Relaxed structures from a DFT study of atomic H adsorbed on Ni/Si-terminated NiSi(111) precovered with 13.0 Si per nm²

They can include metastable forms and reference structures, such as a clean host or a free molecule. Learned potentials proposed many of the starting structures, and made any amorphous part.

A slab (HNi42Si63), relaxed in rev-vdW-DF2 with the first 51 atoms held:
106
Lattice="12.2077 0 0 -3.6401 9.4845 0 0 0 25" pbc="T T F"
Si 10.925 0.632 6
Si 5.643 3.794 6
Si 0.36 6.955 6
Ni 10.224 2.833 6.214
Ni 4.942 5.995 6.214
Ni -0.341 9.156 6.214
Si 5.426 0.475 6.349
Si 0.144 3.637 6.349
Si 7.069 6.798 6.349
Si 1.746 1.488 6.425
Si 8.671 4.65 6.425
Si 3.389 7.811 6.425
Ni 3.874 2.291 6.56
Ni -1.409 5.453 6.56
Ni 5.516 8.614 6.56
Si 8.455 1.331 6.774
Si 3.172 4.492 6.774
Si -2.11 7.654 6.774
Ni 6.365 2.25 7.511
Ni 1.083 5.412 7.511
Ni 8.008 8.573 7.511
Ni -0.119 1.743 7.78
Ni 6.806 4.905 7.78
Ni 1.523 8.066 7.78
Si 9.998 2.662 8.517
Si 4.716 5.824 8.517
Si -0.567 8.985 8.517
Ni 2.372 1.702 8.731
Ni 9.297 4.863 8.731
Ni 4.015 8.025 8.731
Si 6.102 0.357 8.942
Si 4.499 2.505 8.866
Si 0.82 3.518 8.942
Si -0.783 5.667 8.866
Si 7.745 6.68 8.942
Si 6.142 8.828 8.866
Ni 8.229 1.16 9.077
Ni 2.947 4.321 9.077
Ni -2.336 7.483 9.077
Si 0.603 0.2 9.291
Si 7.528 3.361 9.291
Si 2.246 6.522 9.291
Ni 10.721 1.119 10.028
Ni 5.438 4.28 10.028
Ni 0.156 7.441 10.028
Ni 4.236 0.612 10.296
Ni -1.046 3.773 10.296
Ni 5.879 6.934 10.296
Si 2.147 1.531 11.033
Si 9.072 4.692 11.033
Si 3.789 7.854 11.033
Ni 6.693 0.582 11.285
Ni 1.401 3.732 11.29
Si 3.549 4.499 11.348
Ni 8.331 6.896 11.265
Si 8.839 1.351 11.352
Si -1.722 7.66 11.359
Si 5.188 2.39 11.483
Si -0.1 5.549 11.488
Si 6.806 8.707 11.469
Ni -3.273 9.471 11.605
Ni 7.306 3.177 11.659
Ni 2.02 6.331 11.659
Si -0.307 2.217 11.792
Si 6.621 5.388 11.766
Si 1.339 8.546 11.763
Ni 9.793 3.114 12.524
Ni 4.502 6.268 12.513
Ni -0.775 9.44 12.538
Ni 3.306 2.595 12.782
Ni -1.983 5.772 12.791
Ni 4.939 8.929 12.777
Si 6.571 0.223 13.677
Si 1.297 3.373 13.693
Si 8.2 6.553 13.659
Si 1.015 0.197 13.857
Si 9.487 1.183 13.881
Si 4.22 4.33 13.861
Si -1.048 7.496 13.889
Ni 7.386 8.8 13.923
Ni 5.816 2.49 13.957
Ni 6.377 5.065 14.005
Ni 0.523 5.64 13.966
Ni 1.108 8.21 14
Ni -0.539 1.893 14.061
Si 8.085 3.429 14.057
Si 2.801 6.563 14.056
Si 3.926 1.013 14.328
Si -1.373 4.18 14.314
Si 5.522 7.322 14.306
Si 6.42 1.446 15.945
Si 8.071 7.796 15.913
Si 2.292 8.577 15.924
Si 0.663 2.263 15.98
Si 1.133 4.614 15.958
Si 7.529 5.45 15.954
Si 10.929 0.688 16.073
Si 8.772 1.792 16.095
Si 5.643 3.849 16.058
Si 3.482 4.963 16.063
Si 0.361 7.015 16.071
Si -1.791 8.171 16.069
Si 9.419 4.058 16.239
Si 2.585 0.92 16.308
Si 4.185 7.208 16.292
H 3.298 1.21 17.603

A slab (HNi42Si63), relaxed in rev-vdW-DF2 with the first 51 atoms held:
106
Lattice="12.2077 0 0 -3.6401 9.4845 0 0 0 25" pbc="T T F"
Si 10.925 0.632 6
Si 5.643 3.794 6
Si 0.36 6.955 6
Ni 10.224 2.833 6.214
Ni 4.942 5.995 6.214
Ni -0.341 9.156 6.214
Si 5.426 0.475 6.349
Si 0.144 3.637 6.349
Si 7.069 6.798 6.349
Si 1.746 1.488 6.425
Si 8.671 4.65 6.425
Si 3.389 7.811 6.425
Ni 3.874 2.291 6.56
Ni -1.409 5.453 6.56
Ni 5.516 8.614 6.56
Si 8.455 1.331 6.774
Si 3.172 4.492 6.774
Si -2.11 7.654 6.774
Ni 6.365 2.25 7.511
Ni 1.083 5.412 7.511
Ni 8.008 8.573 7.511
Ni -0.119 1.743 7.78
Ni 6.806 4.905 7.78
Ni 1.523 8.066 7.78
Si 9.998 2.662 8.517
Si 4.716 5.824 8.517
Si -0.567 8.985 8.517
Ni 2.372 1.702 8.731
Ni 9.297 4.863 8.731
Ni 4.015 8.025 8.731
Si 6.102 0.357 8.942
Si 4.499 2.505 8.866
Si 0.82 3.518 8.942
Si -0.783 5.667 8.866
Si 7.745 6.68 8.942
Si 6.142 8.828 8.866
Ni 8.229 1.16 9.077
Ni 2.947 4.321 9.077
Ni -2.336 7.483 9.077
Si 0.603 0.2 9.291
Si 7.528 3.361 9.291
Si 2.246 6.522 9.291
Ni 10.721 1.119 10.028
Ni 5.438 4.28 10.028
Ni 0.156 7.441 10.028
Ni 4.236 0.612 10.296
Ni -1.046 3.773 10.296
Ni 5.879 6.934 10.296
Si 2.147 1.531 11.033
Si 9.072 4.692 11.033
Si 3.789 7.854 11.033
Ni 6.689 0.578 11.284
Ni 1.41 3.741 11.29
Si 3.557 4.499 11.342
Ni 8.327 6.896 11.287
Si 8.836 1.338 11.354
Si -1.736 7.656 11.351
Si 5.189 2.39 11.489
Si -0.094 5.547 11.489
Si 6.823 8.707 11.489
Ni 0.376 0.009 11.657
Ni 7.307 3.168 11.659
Ni 2.02 6.35 11.673
Si -0.31 2.221 11.77
Si 6.616 5.376 11.764
Si 1.337 8.557 11.778
Ni 9.786 3.108 12.524
Ni 4.535 6.272 12.461
Ni -0.791 9.422 12.51
Ni 3.306 2.585 12.77
Ni -1.977 5.745 12.784
Ni 4.942 8.914 12.793
Si 6.557 0.21 13.69
Si 1.291 3.356 13.668
Si 8.21 6.533 13.678
Si 9.491 1.171 13.868
Si 4.135 4.363 13.878
Si -1.075 7.486 13.871
Ni -0.548 1.889 14.016
Ni 5.756 2.479 13.95
Si 8.065 3.405 14.049
Ni 6.338 5.045 13.996
Ni 0.501 5.626 13.973
Si 2.759 6.399 14.004
Ni 1.081 8.212 14.005
Ni 7.437 8.803 13.967
Si 1.147 0.249 14.058
Si 3.89 0.983 14.301
Si -1.379 4.151 14.326
Si 5.57 7.299 14.29
Si 1.34 4.582 15.873
Si 7.552 5.389 15.913
Si 8.037 7.745 15.948
Si 6.382 1.518 15.957
Si 0.589 2.29 15.982
Si 5.584 3.892 16.007
Si 0.37 6.972 16.045
Si 3.971 7.104 16.035
Si 2.208 8.648 15.956
Si 10.901 0.677 16.059
Si 8.743 1.818 16.061
Si -1.81 8.083 16.073
Si 2.474 0.864 16.237
Si 9.466 4.053 16.3
Si 3.548 4.907 16.798
H 3.465 4.715 18.292
